Relaxed structures: Pm-3m SrMg(110) on P63mc AlN(10-10)

5 cells of SrMg(110) on 8 of AlN(10-10), with [1-12] along [1-21-6]; the film is strained by +2.0% and −2.1% in the plane and −0.1% along its normal. The learned potential PET-MAD placed the film on the substrate, for up to three pairs of terminations. DFT then relaxed up to 6 Å on each side of the interface, with the rest of the substrate held and the rest of the film rigid, and the same atoms of each slab alone.

The interface (112 Al, 20 Mg, 112 N and 20 Sr atoms), relaxed in r2SCAN+rVV10:
264
Lattice="3.1016 9.9436 0 -12.4063 0 0 0 0 43.2" pbc="T T F"
N -9.306 3.088 7.44
N -6.205 3.088 7.44
N -3.103 3.088 7.44
N -0.002 3.088 7.44
N -9.306 8.06 7.44
N -6.205 8.06 7.44
N -3.103 8.06 7.44
N -0.002 8.06 7.44
Al -9.308 4.838 7.636
Al -6.206 4.838 7.636
Al -3.104 4.838 7.636
Al -0.003 4.838 7.636
Al -9.308 9.81 7.636
Al -6.206 9.81 7.636
Al -3.104 9.81 7.636
Al -0.003 9.81 7.636
Al -10.856 2.504 8.206
Al -7.755 2.504 8.206
Al -4.653 2.504 8.206
Al -1.552 2.504 8.206
Al -7.755 7.476 8.206
Al -4.653 7.476 8.206
Al -1.552 7.476 8.206
Al 1.55 7.476 8.206
N -10.858 0.605 8.269
N -7.757 0.605 8.269
N -4.655 0.605 8.269
N -1.553 0.605 8.269
N -7.757 5.576 8.269
N -4.655 5.576 8.269
N -1.553 5.576 8.269
N 1.548 5.576 8.269
N -10.857 3.065 10.079
N -7.755 3.065 10.079
N -4.654 3.065 10.079
N -1.552 3.065 10.079
Al -10.857 4.949 10.116
Al -7.755 4.949 10.116
Al -4.654 4.949 10.116
Al -1.552 4.949 10.116
N -7.755 8.037 10.079
N -4.654 8.037 10.079
N -1.552 8.037 10.079
N 1.55 8.037 10.079
Al -7.755 9.921 10.116
Al -4.654 9.921 10.116
Al -1.552 9.921 10.116
Al 1.55 9.921 10.116
N -9.306 0.586 10.966
N -6.205 0.586 10.966
N -3.103 0.586 10.966
N -0.002 0.586 10.966
Al -9.306 2.49 10.962
Al -6.204 2.49 10.962
Al -3.103 2.49 10.962
Al -0.001 2.49 10.962
N -9.306 5.558 10.966
N -6.205 5.558 10.966
N -3.103 5.558 10.966
N -0.002 5.558 10.966
Al -9.306 7.461 10.962
Al -6.204 7.461 10.962
Al -3.103 7.461 10.962
Al -0.001 7.461 10.962
N -9.305 3.066 12.76
N -6.203 3.066 12.76
N -3.102 3.066 12.76
N 0 3.066 12.76
Al -9.305 4.963 12.76
Al -6.203 4.963 12.76
Al -3.102 4.963 12.76
Al 0 4.963 12.76
N -9.305 8.038 12.76
N -6.203 8.038 12.76
N -3.102 8.038 12.76
N 0 8.038 12.76
Al -9.305 9.935 12.76
Al -6.203 9.935 12.76
Al -3.102 9.935 12.76
Al 0 9.935 12.76
N -10.856 0.58 13.656
N -7.754 0.58 13.656
N -4.652 0.58 13.656
N -1.551 0.58 13.656
Al -10.855 2.478 13.656
Al -7.754 2.478 13.656
Al -4.652 2.478 13.656
Al -1.551 2.478 13.656
N -7.754 5.552 13.656
N -4.652 5.552 13.656
N -1.551 5.552 13.656
N 1.551 5.552 13.656
Al -7.754 7.449 13.656
Al -4.652 7.449 13.656
Al -1.551 7.449 13.656
Al 1.551 7.449 13.656
N -10.856 3.066 15.446
N -7.754 3.066 15.446
N -4.652 3.066 15.446
N -1.551 3.066 15.446
Al -10.856 4.963 15.446
Al -7.754 4.963 15.446
Al -4.652 4.963 15.446
Al -1.551 4.963 15.446
N -7.754 8.038 15.446
N -4.652 8.038 15.446
N -1.551 8.038 15.446
N 1.551 8.038 15.446
Al -7.754 9.935 15.446
Al -4.652 9.935 15.446
Al -1.551 9.935 15.446
Al 1.551 9.935 15.446
N -9.305 0.58 16.342
N -6.203 0.58 16.342
N -3.102 0.58 16.342
N 0 0.58 16.342
Al -9.305 2.478 16.342
Al -6.203 2.478 16.342
Al -3.102 2.478 16.342
Al 0 2.478 16.342
N -9.305 5.552 16.342
N -6.203 5.552 16.342
N -3.102 5.552 16.342
N 0 5.552 16.342
Al -9.305 7.449 16.342
Al -6.203 7.449 16.342
Al -3.102 7.449 16.342
Al 0 7.449 16.342
N -9.305 3.066 18.132
N -6.203 3.066 18.132
N -3.102 3.066 18.132
N 0 3.066 18.132
Al -9.305 4.963 18.132
Al -6.203 4.963 18.132
Al -3.102 4.963 18.132
Al 0 4.963 18.132
N -9.305 8.038 18.132
N -6.203 8.038 18.132
N -3.102 8.038 18.132
N 0 8.038 18.132
Al -9.305 9.935 18.132
Al -6.203 9.935 18.132
Al -3.102 9.935 18.132
Al 0 9.935 18.132
N -10.856 0.58 19.028
N -7.754 0.58 19.028
N -4.652 0.58 19.028
N -1.551 0.58 19.028
Al -10.855 2.478 19.028
Al -7.754 2.478 19.028
Al -4.652 2.478 19.028
Al -1.551 2.478 19.028
N -7.754 5.552 19.028
N -4.652 5.552 19.028
N -1.551 5.552 19.028
N 1.551 5.552 19.028
Al -7.754 7.449 19.028
Al -4.652 7.449 19.028
Al -1.551 7.449 19.028
Al 1.551 7.449 19.028
N -10.861 3.075 20.814
N -7.756 3.07 20.828
N -4.662 3.066 20.817
N -1.549 3.064 20.822
Al -7.765 4.97 20.828
Al -4.648 4.962 20.81
Al -1.547 4.969 20.826
Al 1.552 4.979 20.834
N -7.758 8.032 20.828
N -4.646 8.044 20.811
N -1.548 8.041 20.824
N 1.565 8.039 20.827
Al -7.761 9.93 20.817
Al -4.656 9.938 20.807
Al -1.543 9.938 20.829
Al 1.552 9.938 20.839
N -9.308 0.59 21.697
N -6.22 0.595 21.698
N -3.1 0.574 21.729
N 0.015 0.572 21.737
Al -9.321 2.486 21.692
Al -6.2 2.485 21.72
Al -3.113 2.46 21.69
Al 0.006 2.471 21.708
N -6.199 5.545 21.698
N -9.303 5.552 21.748
N -3.111 5.559 21.693
N 0.003 5.562 21.714
Al -9.308 7.445 21.747
Al -6.191 7.436 21.68
Al -3.099 7.445 21.711
Al 0.01 7.458 21.72
N -9.321 3.073 23.498
N -3.142 3.095 23.459
N 0.008 3.093 23.505
Al -6.178 4.994 23.499
Al -3.129 4.989 23.499
Al -0.012 5.001 23.533
N -6.175 8.04 23.462
N -3.107 8.05 23.514
N 0.035 8.059 23.509
Al -6.216 9.921 23.467
Al -3.108 9.936 23.474
Al -12.39 0.006 23.566
Al -3.101 0.018 23.591
N -6.215 3.08 23.571
Al -9.298 4.981 23.586
N -9.285 8.039 23.589
Al -7.796 2.368 24.246
Al -1.594 2.487 24.237
N -1.575 5.574 24.349
Al -7.678 7.379 24.323
N -7.794 0.546 24.438
N -4.699 0.575 24.367
N -1.525 0.663 24.393
Al -10.857 2.471 24.423
N -7.723 5.543 24.425
N -4.656 5.54 24.432
N 1.543 5.539 24.436
Al -4.649 7.403 24.408
Al -1.518 7.443 24.371
N -10.817 0.587 24.462
Al -4.617 2.428 24.451
Al 1.527 7.419 24.48
Mg -9.497 0.358 26.158
Mg 1.222 4.788 26.363
Sr -6.064 0.065 26.49
Sr -6.558 4.528 26.477
Sr -2.551 5.443 26.599
Sr -0.561 0.836 26.698
Mg -0.018 8.114 27.022
Mg -5.294 7.565 27.224
Mg -3.736 2.425 27.312
Sr -8.913 7.321 27.449
Sr -10.173 2.681 29.2
Mg -1.379 3.3 29.538
Mg -2.652 7.747 29.479
Mg -6.719 1.848 29.661
Mg -8.004 5.469 30.046
Sr 0.753 6.454 30.005
Sr -3.489 0.493 30.112
Sr -4.627 4.722 30.089
Sr -6.036 8.743 30.106
Mg 2.957 9.633 30.051
Sr -0.698 1.618 32.891
Sr -7.521 3.607 32.891
Sr -1.938 5.595 32.891
Sr -8.762 7.584 32.891
Sr -3.179 9.573 32.891
Mg -9.687 0.624 32.989
Mg -4.104 2.613 32.989
Mg -10.928 4.601 32.989
Mg -5.345 6.59 32.989
Mg 0.238 8.579 32.989
Mg -6.905 1.618 35.698
Mg -1.322 3.606 35.698
Mg -8.146 5.595 35.698
Mg -2.563 7.584 35.698
Mg -9.386 9.572 35.698
Sr -3.492 0.623 35.893
Sr -10.316 2.611 35.893
Sr -4.733 4.6 35.893
Sr 0.85 6.589 35.893
Sr -5.973 8.578 35.893

The strained slab of Pm-3m SrMg(110) alone (20 Mg and 20 Sr atoms), relaxed in r2SCAN+rVV10:
40
Lattice="3.1016 9.9436 0 -12.4063 0 0 0 0 22.4" pbc="T T F"
Sr -0.706 1.58 6.731
Sr -7.532 3.568 6.74
Sr -1.948 5.555 6.74
Sr -8.769 7.547 6.743
Sr -3.187 9.533 6.732
Mg -9.704 0.582 6.986
Mg -4.121 2.575 6.984
Mg -10.945 4.568 6.987
Mg -5.359 6.548 6.981
Mg 0.223 8.536 6.983
Mg -6.894 1.579 9.621
Mg -1.313 3.564 9.625
Mg -8.135 5.559 9.631
Mg -2.555 7.553 9.622
Mg -9.376 9.546 9.623
Sr -3.487 0.585 9.795
Sr -10.309 2.576 9.797
Sr -4.727 4.568 9.799
Sr 0.851 6.556 9.799
Sr -5.966 8.54 9.795
Sr -0.697 1.582 12.666
Sr -7.521 3.571 12.666
Sr -1.938 5.56 12.666
Sr -8.761 7.548 12.666
Sr -3.178 9.537 12.666
Mg -9.686 0.589 12.765
Mg -4.104 2.577 12.765
Mg -10.927 4.566 12.765
Mg -5.344 6.555 12.765
Mg 0.239 8.543 12.765
Mg -6.905 1.582 15.474
Mg -1.322 3.571 15.474
Mg -8.145 5.56 15.474
Mg -2.563 7.548 15.474
Mg -9.386 9.537 15.474
Sr -3.492 0.587 15.669
Sr -10.315 2.576 15.669
Sr -4.732 4.565 15.669
Sr 0.851 6.554 15.669
Sr -5.973 8.542 15.669
